Relaxed structures from a DFT study of P on Si's site at the Si core of the basal 90° Shockley partial in SiC (P63mc)

They can include metastable forms and reference structures, such as a clean host or a free molecule. Learned potentials proposed many of the starting structures, and made any amorphous part.

The defect in the dipole's cell (C448PSi447, charge +2, net moment 1 μB), relaxed in r2SCAN:
896
Lattice="19.5527 -20.1928 -1.5565 17.7566 20.1928 1.5522 0 0 12.3107" pbc="T T T"
Si 8.974 -2.386 -0.186
C 8.889 -5.504 -0.063
C 17.573 -17.964 -0.011
Si 19.373 -17.339 -0.007
C 19.452 -15.449 -0.01
Si 15.942 -14.79 -0.01
Si 21.245 -14.823 -0.011
C 15.969 -12.905 -0.011
C 21.282 -12.921 -0.013
Si 14.207 -12.272 -0.012
Si 19.513 -12.286 -0.012
Si 24.853 -12.312 -0.02
C 14.204 -10.403 -0.013
C 19.52 -10.396 -0.011
C 24.865 -10.399 -0.014
Si 12.429 -9.788 -0.014
Si 17.743 -9.765 -0.011
Si 23.084 -9.758 -0.012
Si 28.433 -9.766 -0.016
C 12.411 -7.917 -0.019
C 17.72 -7.873 -0.011
C 23.076 -7.845 -0.01
C 28.441 -7.832 -0.009
Si 8.883 -7.351 -0.035
Si 14.171 -7.281 -0.013
Si 19.489 -7.241 -0.01
Si 24.856 -7.204 -0.009
Si 30.234 -7.213 -0.017
C 14.13 -5.406 -0.009
C 19.437 -5.351 -0.008
C 24.829 -5.287 -0.004
C 30.258 -5.288 -0.022
Si 10.644 -4.886 -0.02
Si 5.409 -4.812 -0.021
Si 15.874 -4.748 -0.007
Si 21.2 -4.708 -0.01
Si 32.079 -4.693 -0.012
Si 26.614 -4.629 0.029
C 10.653 -3.056 -0.009
C 5.489 -2.926 -0.019
C 15.775 -2.857 0
C 21.089 -2.811 -0.012
C 32.153 -2.774 -0.017
Si 13.988 -2.254 0.002
Si 3.789 -2.238 0.011
Si 19.265 -2.199 -0.006
Si 24.638 -2.124 0.011
Si 30.365 -2.127 -0.04
C 13.787 -0.366 0.027
C 19.062 -0.313 -0.003
C 36 -0.303 0.002
C 26.563 -2.686 0.087
C 4.052 -0.346 0.072
Si 5.933 0.243 0.123
Si 11.991 0.229 0.07
Si 27.161 0.543 0.359
Si 9.406 0.204 1.201
C 8.071 -3.027 1.362
Si 25.068 0.538 1.405
C 8.968 2.095 1.413
C 20.228 -17.98 1.534
C 22.118 -15.466 1.529
C 16.803 -15.432 1.528
Si 23.921 -14.851 1.522
Si 18.587 -14.805 1.528
C 13.325 -12.885 1.528
C 18.622 -12.912 1.527
C 23.953 -12.939 1.521
Si 16.857 -12.279 1.527
Si 22.179 -12.296 1.525
C 11.549 -10.412 1.525
C 16.859 -10.398 1.527
C 22.19 -10.395 1.527
C 27.539 -10.409 1.522
Si 9.772 -9.805 1.523
Si 15.084 -9.774 1.526
Si 20.409 -9.762 1.528
Si 25.76 -9.758 1.525
C 9.764 -7.943 1.511
C 15.063 -7.893 1.525
C 20.391 -7.862 1.529
C 25.762 -7.833 1.529
Si 11.529 -7.323 1.525
Si 16.824 -7.256 1.528
Si 22.166 -7.228 1.529
Si 27.547 -7.196 1.534
C 6.256 -5.456 1.516
C 11.509 -5.464 1.529
C 16.773 -5.371 1.531
C 22.12 -5.331 1.531
C 27.556 -5.268 1.545
Si 8.029 -4.876 1.457
Si 13.241 -4.786 1.529
Si 18.526 -4.726 1.531
Si 23.89 -4.681 1.533
Si 29.381 -4.667 1.53
C 2.885 -2.87 1.542
C 13.168 -2.896 1.541
C 18.414 -2.833 1.533
C 23.779 -2.782 1.536
C 29.45 -2.757 1.528
Si 6.372 -2.358 1.526
Si 11.396 -2.31 1.525
Si 16.61 -2.217 1.541
Si 21.937 -2.178 1.532
Si 33.109 -2.18 1.53
C 21.703 -0.293 1.53
C 33.324 -0.28 1.508
Si 19.894 0.329 1.54
Si 35.157 0.341 1.53
Si 29.909 0.41 1.504
C 14.384 2.178 1.549
C 19.728 2.22 1.541
C 24.912 2.386 1.549
Si 5.183 2.797 1.544
Si 10.753 2.757 1.515
Si 16.154 2.822 1.545
Si 21.467 2.868 1.539
Si 31.863 2.903 1.543
C 5.248 4.697 1.535
C 10.688 4.66 1.53
C 16.069 4.713 1.542
C 21.398 4.75 1.544
C 31.92 4.779 1.543
Si 7.057 5.306 1.508
Si 12.47 5.315 1.539
Si 17.837 5.356 1.542
Si 23.144 5.408 1.55
Si 28.426 5.459 1.545
C 7.077 7.229 1.526
C 12.444 7.227 1.54
C 17.799 7.251 1.543
C 23.119 7.283 1.546
C 28.428 7.317 1.54
Si 10.655 7.851 1.537
Si 16.012 7.87 1.543
Si 21.34 7.89 1.544
Si 26.65 7.919 1.547
C 10.658 9.772 1.541
C 16.007 9.766 1.544
C 21.329 9.766 1.542
C 26.644 9.775 1.538
Si 14.229 10.401 1.543
Si 19.557 10.397 1.543
Si 24.867 10.385 1.54
C 14.25 12.311 1.546
C 19.571 12.288 1.544
C 24.866 12.251 1.535
Si 16.041 12.928 1.547
Si 21.347 12.9 1.542
C 16.093 14.826 1.55
C 21.388 14.781 1.543
Si 17.892 15.449 1.55
Si 27.652 -2.111 1.598
C 11.156 -0.421 1.592
C 1.34 -0.317 1.553
C 16.395 -0.331 1.558
Si 3.153 0.303 1.569
Si 14.571 0.285 1.582
C 3.351 2.194 1.552
C 30.084 2.287 1.552
Si 26.652 3.004 1.591
C 26.666 4.848 1.571
C 18 17.348 1.556
Si 16.254 17.993 1.554
C 28.159 -0.244 1.707
C 6.744 -0.522 1.758
C 8.276 -0.527 2.471
Si 8.808 -2.357 2.905
Si 8.882 -7.338 3.045
C 8.878 -5.48 3.019
Si 10.617 -4.83 3.049
Si 24.683 -2.127 3.045
C 30.763 -0.253 3.019
C 24.429 -0.238 3.003
Si 7.943 2.718 2.971
C 7.954 4.642 3.026
C 17.57 -17.964 3.067
Si 19.37 -17.338 3.07
C 19.45 -15.448 3.067
Si 15.951 -14.779 3.068
Si 21.243 -14.821 3.066
C 15.974 -12.899 3.067
C 21.281 -12.92 3.064
Si 14.209 -12.273 3.068
Si 19.512 -12.286 3.066
Si 24.855 -12.314 3.058
C 14.206 -10.405 3.066
C 19.52 -10.396 3.067
C 24.867 -10.4 3.063
Si 12.431 -9.793 3.064
Si 17.742 -9.765 3.067
Si 23.084 -9.758 3.065
Si 28.433 -9.765 3.064
C 12.418 -7.927 3.059
C 17.72 -7.874 3.067
C 23.077 -7.845 3.067
C 28.441 -7.832 3.073
Si 14.173 -7.282 3.063
Si 19.488 -7.242 3.068
Si 24.858 -7.205 3.068
Si 30.234 -7.214 3.074
C 14.133 -5.407 3.064
C 19.435 -5.352 3.07
C 24.833 -5.289 3.068
C 30.26 -5.289 3.082
Si 5.409 -4.817 3.065
Si 15.873 -4.746 3.07
Si 21.198 -4.71 3.069
Si 32.085 -4.703 3.074
Si 26.62 -4.63 3.075
C 5.494 -2.94 3.073
C 10.575 -2.936 3.056
C 15.771 -2.853 3.077
C 21.083 -2.816 3.07
C 32.172 -2.798 3.079
C 26.578 -2.687 3.078
Si 3.784 -2.248 3.081
Si 13.979 -2.247 3.085
Si 19.262 -2.2 3.073
Si 30.399 -2.139 3.072
C 13.701 -0.366 3.139
C 3.97 -0.35 3.111
C 19.052 -0.315 3.072
C 35.989 -0.302 3.076
Si 5.766 0.24 3.147
Si 0.503 0.323 3.094
Si 17.248 0.312 3.085
Si 22.552 0.363 3.05
Si 32.555 0.377 3.065
C 6.067 2.131 3.067
C 11.663 2.12 3.086
C 17.073 2.204 3.081
C 22.358 2.247 3.081
C 32.701 2.258 3.079
C 27.523 2.375 3.142
Si 2.489 2.831 3.093
Si 13.454 2.782 3.089
Si 18.825 2.845 3.078
Si 24.067 2.937 3.099
Si 34.489 2.877 3.079
Si 29.276 3.001 3.085
C 13.378 4.681 3.08
C 18.743 4.73 3.08
C 24.033 4.802 3.1
C 29.299 4.843 3.082
Si 9.759 5.278 3.064
Si 15.157 5.335 3.082
Si 20.499 5.376 3.082
Si 31.07 5.44 3.081
Si 25.78 5.451 3.107
C 9.758 7.208 3.075
C 15.122 7.239 3.081
C 20.464 7.263 3.082
C 25.771 7.311 3.09
Si 7.978 7.86 3.069
Si 13.333 7.859 3.081
Si 18.682 7.879 3.081
Si 23.992 7.907 3.085
Si 29.311 7.922 3.081
C 13.332 9.768 3.083
C 18.672 9.766 3.082
C 23.984 9.77 3.079
Si 11.553 10.415 3.081
Si 16.898 10.399 3.082
Si 22.21 10.392 3.081
C 11.568 12.343 3.084
C 16.918 12.299 3.084
C 22.217 12.271 3.08
Si 13.366 12.948 3.084
Si 18.7 12.918 3.084
Si 23.99 12.87 3.073
C 18.752 14.809 3.087
C 13.408 14.855 3.085
Si 20.539 15.427 3.085
Si 15.221 15.465 3.087
C 15.318 17.37 3.089
Si 18.91 17.979 3.096
Si 11.821 0.22 3.187
Si 27.81 0.576 3.364
Si 8.34 0.213 4.293
C 8.057 -3.007 4.495
Si 30.022 0.542 4.524
C 8.796 2.081 4.503
C 20.227 -17.978 4.608
Si 22.039 -17.358 4.611
C 22.117 -15.464 4.604
C 16.803 -15.434 4.606
Si 18.587 -14.806 4.607
Si 23.92 -14.85 4.597
C 13.323 -12.889 4.607
C 18.622 -12.913 4.606
C 23.953 -12.938 4.597
Si 16.858 -12.278 4.606
Si 22.179 -12.295 4.602
C 11.549 -10.411 4.603
C 16.859 -10.398 4.606
C 22.191 -10.394 4.604
C 27.539 -10.41 4.599
Si 9.772 -9.805 4.598
Si 15.084 -9.772 4.604
Si 20.409 -9.761 4.605
Si 25.76 -9.758 4.603
C 9.765 -7.945 4.584
C 15.062 -7.891 4.604
C 20.393 -7.86 4.606
C 25.76 -7.831 4.607
Si 11.528 -7.321 4.589
Si 16.823 -7.255 4.606
Si 22.169 -7.225 4.606
Si 27.543 -7.187 4.613
C 6.257 -5.462 4.597
C 11.507 -5.458 4.582
C 16.772 -5.371 4.608
C 22.127 -5.325 4.608
C 27.534 -5.245 4.625
Si 8.021 -4.867 4.556
Si 13.248 -4.797 4.603
Si 18.525 -4.727 4.609
Si 23.902 -4.674 4.606
Si 29.339 -4.622 4.61
C 2.887 -2.865 4.621
C 13.182 -2.918 4.612
C 18.413 -2.834 4.612
C 23.815 -2.767 4.598
C 29.341 -2.641 4.609
Si 11.415 -2.364 4.626
Si 6.376 -2.299 4.609
Si 16.611 -2.217 4.616
Si 21.949 -2.176 4.602
Si 33.125 -2.181 4.61
C 1.352 -0.317 4.642
C 16.409 -0.331 4.623
C 21.704 -0.294 4.58
C 33.345 -0.282 4.609
Si 14.596 0.287 4.64
Si 19.893 0.329 4.602
Si 35.16 0.34 4.618
Si 25.126 0.404 4.592
C 3.365 2.188 4.635
C 14.4 2.18 4.622
C 19.724 2.22 4.616
C 24.964 2.289 4.63
C 30.123 2.375 4.623
Si 10.684 2.684 4.598
Si 5.203 2.782 4.628
Si 16.162 2.825 4.62
Si 21.461 2.868 4.617
Si 31.895 2.941 4.621
C 10.655 4.619 4.61
C 5.255 4.687 4.615
C 16.073 4.714 4.619
C 21.396 4.751 4.621
C 26.666 4.833 4.648
C 31.934 4.804 4.62
Si 7.064 5.293 4.588
Si 12.453 5.295 4.616
Si 17.839 5.357 4.619
Si 23.138 5.42 4.627
Si 28.425 5.454 4.631
C 7.08 7.221 4.604
C 12.436 7.216 4.618
C 17.8 7.252 4.62
C 23.116 7.291 4.624
C 28.427 7.315 4.622
Si 10.653 7.852 4.614
Si 16.013 7.87 4.62
Si 21.338 7.893 4.622
Si 26.651 7.918 4.626
C 10.658 9.773 4.618
C 16.007 9.766 4.621
C 21.327 9.768 4.62
C 26.644 9.774 4.616
Si 14.23 10.403 4.62
Si 19.556 10.397 4.621
Si 24.868 10.387 4.617
C 14.25 12.313 4.622
C 19.57 12.287 4.622
C 24.867 12.255 4.612
Si 16.04 12.929 4.623
Si 21.346 12.899 4.62
C 16.093 14.827 4.625
C 21.387 14.779 4.622
Si 17.892 15.45 4.626
C 17.998 17.351 4.633
Si 16.25 17.993 4.631
Si 27.404 -2.085 4.668
C 6.593 -0.403 4.688
Si 3.179 0.298 4.668
Si 26.667 2.982 4.68
C 11.025 -0.534 4.836
C 26.965 -0.226 4.788
C 9.483 -0.555 5.512
Si 8.974 -2.386 5.97
C 17.576 -17.965 6.143
Si 19.375 -17.339 6.147
C 19.453 -15.448 6.146
Si 15.944 -14.789 6.145
Si 21.246 -14.822 6.144
C 15.97 -12.904 6.144
C 21.283 -12.921 6.142
Si 14.208 -12.27 6.144
Si 19.513 -12.286 6.144
Si 24.853 -12.312 6.135
C 14.204 -10.402 6.143
C 19.52 -10.395 6.144
C 24.865 -10.399 6.141
Si 12.429 -9.787 6.141
Si 17.743 -9.764 6.144
Si 23.084 -9.757 6.143
Si 28.433 -9.766 6.139
C 12.411 -7.917 6.136
C 17.72 -7.873 6.145
C 23.077 -7.844 6.145
C 28.442 -7.832 6.146
Si 8.882 -7.351 6.12
Si 14.171 -7.281 6.143
Si 19.489 -7.241 6.145
Si 24.857 -7.203 6.146
Si 30.234 -7.214 6.139
C 8.889 -5.504 6.092
C 14.13 -5.406 6.146
C 19.437 -5.351 6.147
C 30.26 -5.289 6.137
Si 10.644 -4.886 6.136
Si 5.409 -4.812 6.134
Si 15.874 -4.748 6.148
Si 21.2 -4.709 6.146
Si 32.082 -4.698 6.145
C 10.653 -3.056 6.146
C 5.488 -2.926 6.136
C 21.089 -2.812 6.143
C 32.161 -2.786 6.141
Si 19.265 -2.199 6.149
Si 30.379 -2.131 6.132
C 24.265 -0.261 6.097
C 30.643 -0.229 6.103
Si 22.498 0.355 6.124
Si 32.516 0.377 6.135
C 11.69 2.121 6.141
Si 7.954 2.722 6.09
C 7.958 4.645 6.125
Si 9.76 5.281 6.144
Si 7.978 7.86 6.146
C 24.831 -5.285 6.151
Si 26.619 -4.625 6.185
C 15.775 -2.857 6.155
C 26.574 -2.677 6.242
Si 13.988 -2.254 6.158
Si 3.789 -2.238 6.166
Si 24.647 -2.124 6.164
C 13.786 -0.366 6.182
C 4.051 -0.346 6.227
C 19.061 -0.313 6.151
C 35.999 -0.303 6.153
Si 11.991 0.229 6.226
Si 0.498 0.324 6.169
Si 17.242 0.311 6.165
C 6.098 2.14 6.184
C 17.071 2.204 6.162
C 22.353 2.246 6.151
C 32.696 2.257 6.156
C 27.519 2.357 6.232
Si 13.466 2.794 6.153
Si 18.825 2.842 6.158
Si 24.065 2.94 6.156
Si 34.488 2.874 6.159
Si 29.264 2.961 6.181
C 13.383 4.688 6.155
C 18.742 4.729 6.159
C 24.031 4.803 6.159
C 29.295 4.821 6.169
Si 15.16 5.338 6.156
Si 20.499 5.375 6.16
Si 25.781 5.446 6.182
Si 31.065 5.433 6.161
C 9.759 7.21 6.152
C 15.124 7.241 6.158
C 20.464 7.262 6.16
C 25.772 7.308 6.167
Si 13.334 7.858 6.156
Si 18.682 7.879 6.16
Si 23.993 7.906 6.163
Si 29.311 7.924 6.159
C 13.334 9.766 6.158
C 18.672 9.766 6.16
C 23.984 9.77 6.157
Si 11.555 10.411 6.158
Si 16.898 10.399 6.16
Si 22.21 10.392 6.158
C 11.573 12.333 6.163
C 16.917 12.299 6.162
C 22.217 12.27 6.158
Si 13.369 12.944 6.163
Si 18.7 12.918 6.162
Si 23.991 12.867 6.153
C 13.415 14.849 6.167
C 18.751 14.81 6.164
Si 20.539 15.43 6.163
Si 15.225 15.463 6.166
C 15.328 17.366 6.17
Si 18.911 17.979 6.175
Si 5.933 0.243 6.278
Si 27.183 0.549 6.542
Si 9.406 0.204 7.357
C 8.071 -3.027 7.517
Si 8.029 -4.876 7.612
Si 25.079 0.535 7.564
C 8.968 2.095 7.568
C 20.23 -17.979 7.689
C 22.119 -15.466 7.685
C 16.806 -15.431 7.683
Si 23.921 -14.851 7.677
Si 18.588 -14.804 7.683
C 13.325 -12.884 7.684
C 18.622 -12.911 7.682
C 23.953 -12.939 7.676
Si 16.858 -12.279 7.682
Si 22.179 -12.295 7.681
C 11.549 -10.411 7.681
C 16.859 -10.399 7.682
C 22.191 -10.394 7.682
C 27.539 -10.409 7.678
Si 9.772 -9.804 7.678
Si 15.085 -9.774 7.682
Si 20.409 -9.762 7.683
Si 25.76 -9.758 7.68
C 9.765 -7.943 7.666
C 15.063 -7.893 7.681
C 20.391 -7.862 7.684
C 25.762 -7.832 7.684
Si 11.529 -7.323 7.681
Si 16.824 -7.256 7.684
Si 22.167 -7.228 7.684
Si 27.548 -7.194 7.689
C 6.256 -5.456 7.671
C 11.509 -5.464 7.684
C 16.773 -5.371 7.686
C 22.12 -5.331 7.685
C 27.557 -5.266 7.701
Si 13.241 -4.786 7.684
Si 18.526 -4.727 7.686
Si 23.891 -4.68 7.687
Si 29.383 -4.665 7.689
C 2.886 -2.87 7.697
C 13.168 -2.896 7.696
C 18.414 -2.833 7.688
C 23.781 -2.781 7.687
C 29.455 -2.754 7.693
Si 6.372 -2.358 7.681
Si 11.396 -2.31 7.681
Si 16.61 -2.217 7.696
Si 21.938 -2.178 7.685
Si 33.117 -2.181 7.684
C 11.156 -0.421 7.747
C 1.34 -0.317 7.707
C 16.395 -0.331 7.713
C 21.707 -0.293 7.68
C 33.343 -0.283 7.67
Si 3.152 0.303 7.723
Si 14.571 0.285 7.737
Si 19.896 0.329 7.692
Si 35.164 0.339 7.686
Si 29.928 0.414 7.685
C 3.351 2.194 7.706
C 14.384 2.178 7.705
C 19.729 2.22 7.696
C 30.09 2.293 7.71
C 24.918 2.383 7.708
Si 5.183 2.797 7.7
Si 10.753 2.757 7.67
Si 16.154 2.822 7.7
Si 21.468 2.868 7.694
Si 31.868 2.905 7.699
C 5.248 4.697 7.691
C 10.688 4.66 7.686
C 16.069 4.713 7.697
C 21.398 4.749 7.699
C 26.668 4.844 7.733
C 31.922 4.781 7.699
Si 7.057 5.307 7.663
Si 12.47 5.315 7.694
Si 17.837 5.356 7.697
Si 23.144 5.408 7.706
Si 28.426 5.463 7.704
C 7.077 7.229 7.682
C 12.444 7.227 7.696
C 17.799 7.251 7.698
C 23.119 7.283 7.702
C 28.427 7.32 7.699
Si 10.655 7.851 7.693
Si 16.012 7.87 7.698
Si 21.34 7.89 7.699
Si 26.65 7.92 7.704
C 10.658 9.772 7.697
C 16.007 9.766 7.699
C 21.329 9.766 7.697
C 26.644 9.776 7.693
Si 14.229 10.401 7.699
Si 19.557 10.397 7.698
Si 24.866 10.386 7.695
C 14.25 12.311 7.702
C 19.571 12.288 7.7
C 24.866 12.251 7.69
Si 16.04 12.928 7.702
Si 21.347 12.9 7.697
C 16.093 14.825 7.705
C 21.388 14.781 7.698
Si 17.892 15.449 7.705
C 18 17.347 7.711
Si 16.254 17.992 7.709
Si 27.657 -2.106 7.765
Si 26.661 2.997 7.758
C 6.743 -0.522 7.914
C 28.17 -0.235 7.916
C 8.276 -0.526 8.626
Si 8.808 -2.357 9.06
Si 7.943 2.718 9.127
C 17.575 -17.963 9.223
Si 19.372 -17.338 9.226
C 19.452 -15.447 9.223
Si 15.951 -14.781 9.223
Si 21.244 -14.821 9.222
C 15.973 -12.901 9.222
C 21.281 -12.92 9.22
Si 14.209 -12.273 9.223
Si 19.512 -12.286 9.222
Si 24.855 -12.314 9.213
C 14.206 -10.405 9.222
C 19.52 -10.395 9.222
C 24.867 -10.4 9.219
Si 12.432 -9.792 9.219
Si 17.742 -9.765 9.222
Si 23.084 -9.758 9.221
Si 28.433 -9.765 9.219
C 12.418 -7.927 9.214
C 17.72 -7.874 9.223
C 23.076 -7.845 9.223
C 28.441 -7.831 9.229
Si 8.882 -7.338 9.2
Si 14.173 -7.282 9.218
Si 19.488 -7.242 9.223
Si 24.857 -7.204 9.223
Si 30.234 -7.213 9.23
C 8.878 -5.479 9.175
C 14.133 -5.406 9.219
C 19.435 -5.352 9.225
C 24.832 -5.29 9.223
C 30.261 -5.288 9.239
Si 5.409 -4.817 9.22
Si 10.617 -4.83 9.204
Si 15.874 -4.746 9.225
Si 21.198 -4.71 9.224
Si 32.085 -4.699 9.23
Si 26.618 -4.63 9.23
C 5.494 -2.94 9.228
C 10.575 -2.936 9.211
C 15.772 -2.853 9.232
C 21.083 -2.816 9.223
C 32.172 -2.789 9.236
C 26.572 -2.689 9.233
Si 3.784 -2.248 9.236
Si 13.979 -2.247 9.24
Si 19.263 -2.2 9.228
Si 24.679 -2.126 9.198
Si 30.401 -2.129 9.238
C 19.054 -0.315 9.226
C 35.997 -0.302 9.233
C 24.42 -0.24 9.155
C 30.798 -0.208 9.231
Si 0.507 0.323 9.25
Si 17.248 0.312 9.239
Si 22.552 0.362 9.203
Si 32.581 0.376 9.223
C 6.067 2.131 9.223
C 11.663 2.12 9.241
C 17.073 2.204 9.236
C 22.358 2.246 9.235
C 32.713 2.259 9.232
Si 2.49 2.832 9.248
Si 13.454 2.782 9.244
Si 18.825 2.844 9.233
Si 34.496 2.878 9.233
Si 29.279 3.008 9.231
C 7.954 4.642 9.181
C 13.378 4.681 9.235
C 18.742 4.73 9.235
C 29.304 4.845 9.243
Si 9.759 5.278 9.22
Si 15.157 5.335 9.237
Si 20.498 5.376 9.237
Si 31.074 5.442 9.236
C 9.758 7.208 9.23
C 15.122 7.239 9.237
C 20.464 7.263 9.237
C 25.77 7.311 9.246
Si 7.978 7.86 9.224
Si 13.333 7.859 9.237
Si 18.682 7.879 9.237
Si 23.992 7.908 9.241
Si 29.311 7.924 9.238
C 13.332 9.768 9.238
C 18.672 9.766 9.237
C 23.983 9.771 9.235
Si 11.553 10.415 9.237
Si 16.898 10.399 9.238
Si 22.21 10.392 9.236
C 11.568 12.343 9.241
C 16.918 12.299 9.24
C 22.216 12.271 9.235
Si 13.367 12.948 9.24
Si 18.7 12.918 9.239
Si 23.99 12.87 9.229
C 18.752 14.809 9.242
C 13.409 14.854 9.243
Si 20.539 15.427 9.24
Si 15.223 15.464 9.244
C 15.323 17.367 9.247
C 13.701 -0.366 9.294
C 3.969 -0.35 9.266
Si 5.766 0.241 9.302
Si 11.821 0.22 9.342
C 27.541 2.366 9.314
Si 24.067 2.934 9.256
C 24.032 4.8 9.255
Si 25.778 5.451 9.262
Si 18.911 17.979 9.251
Si 27.847 0.565 9.595
Si 8.339 0.213 10.448
P 29.957 0.551 10.626
C 9.766 -7.945 10.739
Si 11.528 -7.321 10.744
C 11.507 -5.458 10.737
Si 8.02 -4.867 10.711
C 8.057 -3.007 10.651
C 21.701 -0.294 10.734
C 8.796 2.081 10.658
Si 7.064 5.293 10.743
C 20.227 -17.978 10.764
Si 22.039 -17.358 10.767
C 22.118 -15.464 10.759
C 16.803 -15.434 10.762
Si 18.587 -14.806 10.762
Si 23.92 -14.85 10.752
C 13.322 -12.892 10.761
C 18.622 -12.913 10.761
C 23.953 -12.938 10.752
Si 16.857 -12.279 10.762
Si 22.179 -12.295 10.758
C 11.55 -10.411 10.758
C 16.859 -10.398 10.761
C 22.19 -10.394 10.76
C 27.538 -10.41 10.755
Si 9.773 -9.806 10.753
Si 15.084 -9.772 10.76
Si 20.409 -9.761 10.761
Si 25.76 -9.758 10.758
C 15.062 -7.891 10.759
C 20.393 -7.86 10.762
C 25.76 -7.831 10.762
Si 16.823 -7.255 10.761
Si 22.169 -7.225 10.762
Si 27.542 -7.188 10.768
C 6.257 -5.462 10.752
C 16.772 -5.371 10.764
C 22.126 -5.326 10.763
C 27.532 -5.246 10.78
Si 13.248 -4.797 10.758
Si 18.525 -4.727 10.764
Si 23.901 -4.674 10.761
Si 29.335 -4.622 10.764
C 2.888 -2.865 10.777
C 13.182 -2.918 10.768
C 18.414 -2.834 10.767
C 23.811 -2.767 10.753
C 29.329 -2.633 10.759
Si 11.415 -2.364 10.781
Si 6.376 -2.299 10.764
Si 16.611 -2.217 10.771
Si 21.947 -2.176 10.756
Si 33.13 -2.176 10.766
Si 27.378 -2.079 10.827
C 6.592 -0.403 10.843
C 1.353 -0.317 10.799
C 16.41 -0.331 10.778
C 33.364 -0.28 10.767
Si 3.18 0.298 10.824
Si 14.596 0.287 10.795
Si 19.892 0.329 10.756
Si 35.169 0.341 10.775
Si 25.117 0.391 10.751
C 3.365 2.189 10.791
C 14.4 2.18 10.778
C 19.723 2.22 10.771
C 24.962 2.285 10.785
C 30.142 2.336 10.766
Si 10.684 2.684 10.754
Si 5.203 2.782 10.783
Si 16.162 2.825 10.775
Si 21.46 2.868 10.771
Si 31.911 2.937 10.772
Si 26.663 2.982 10.834
C 10.655 4.619 10.765
C 5.255 4.687 10.771
C 16.073 4.714 10.774
C 21.394 4.751 10.775
C 26.664 4.833 10.803
C 31.932 4.798 10.774
Si 12.453 5.295 10.771
Si 17.839 5.357 10.775
Si 23.137 5.42 10.781
Si 28.423 5.453 10.786
C 7.08 7.222 10.759
C 12.436 7.216 10.773
C 17.8 7.252 10.775
C 23.115 7.291 10.779
C 28.427 7.314 10.778
Si 10.653 7.852 10.77
Si 16.013 7.87 10.775
Si 21.337 7.893 10.777
Si 26.65 7.919 10.781
C 10.658 9.773 10.774
C 16.007 9.766 10.776
C 21.327 9.768 10.775
C 26.644 9.775 10.771
Si 14.23 10.403 10.776
Si 19.556 10.397 10.776
Si 24.867 10.387 10.772
C 14.25 12.314 10.779
C 19.57 12.287 10.778
C 24.867 12.255 10.767
Si 16.041 12.929 10.779
Si 21.346 12.899 10.775
C 16.094 14.826 10.781
C 21.387 14.779 10.777
Si 17.893 15.45 10.782
C 18 17.35 10.789
Si 16.254 17.993 10.787
C 11.025 -0.534 10.991
C 26.913 -0.232 10.951
C 9.483 -0.555 11.668
C 30.619 -0.195 12.182
Si 7.954 2.722 12.246
C 24.245 -0.263 12.255
Si 0.499 0.324 12.327
Si 17.242 0.312 12.321
Si 22.49 0.352 12.283
Si 32.514 0.385 12.272
C 6.098 2.14 12.339
C 11.69 2.121 12.297
C 17.07 2.204 12.317
C 22.348 2.245 12.306
C 32.699 2.259 12.311
Si 13.466 2.794 12.308
Si 18.824 2.842 12.313
Si 24.06 2.939 12.307
Si 29.259 2.948 12.337
Si 34.491 2.875 12.314
C 7.958 4.645 12.281
C 13.383 4.688 12.31
C 18.742 4.729 12.314
C 24.029 4.803 12.313
C 29.298 4.809 12.315
Si 9.76 5.281 12.299
Si 15.16 5.338 12.311
Si 20.499 5.375 12.315
Si 25.778 5.449 12.334
Si 31.066 5.429 12.316
C 9.759 7.21 12.307
C 15.124 7.24 12.313
C 20.464 7.262 12.316
C 25.77 7.31 12.321
Si 7.978 7.86 12.301
Si 13.334 7.858 12.311
Si 18.682 7.879 12.315
Si 23.991 7.907 12.317
Si 29.311 7.924 12.314
C 13.334 9.766 12.313
C 18.672 9.766 12.315
C 23.984 9.77 12.312
Si 11.556 10.41 12.314
Si 16.898 10.399 12.316
Si 22.21 10.392 12.314
C 11.574 12.333 12.318
C 16.917 12.299 12.318
C 22.217 12.27 12.313
Si 13.369 12.946 12.319
Si 18.7 12.918 12.317
Si 23.991 12.867 12.308
C 18.752 14.81 12.32
C 13.414 14.854 12.322
Si 20.539 15.43 12.319
Si 15.226 15.464 12.322
C 15.33 17.366 12.326
Si 18.912 17.98 12.331
C 27.514 2.353 12.38
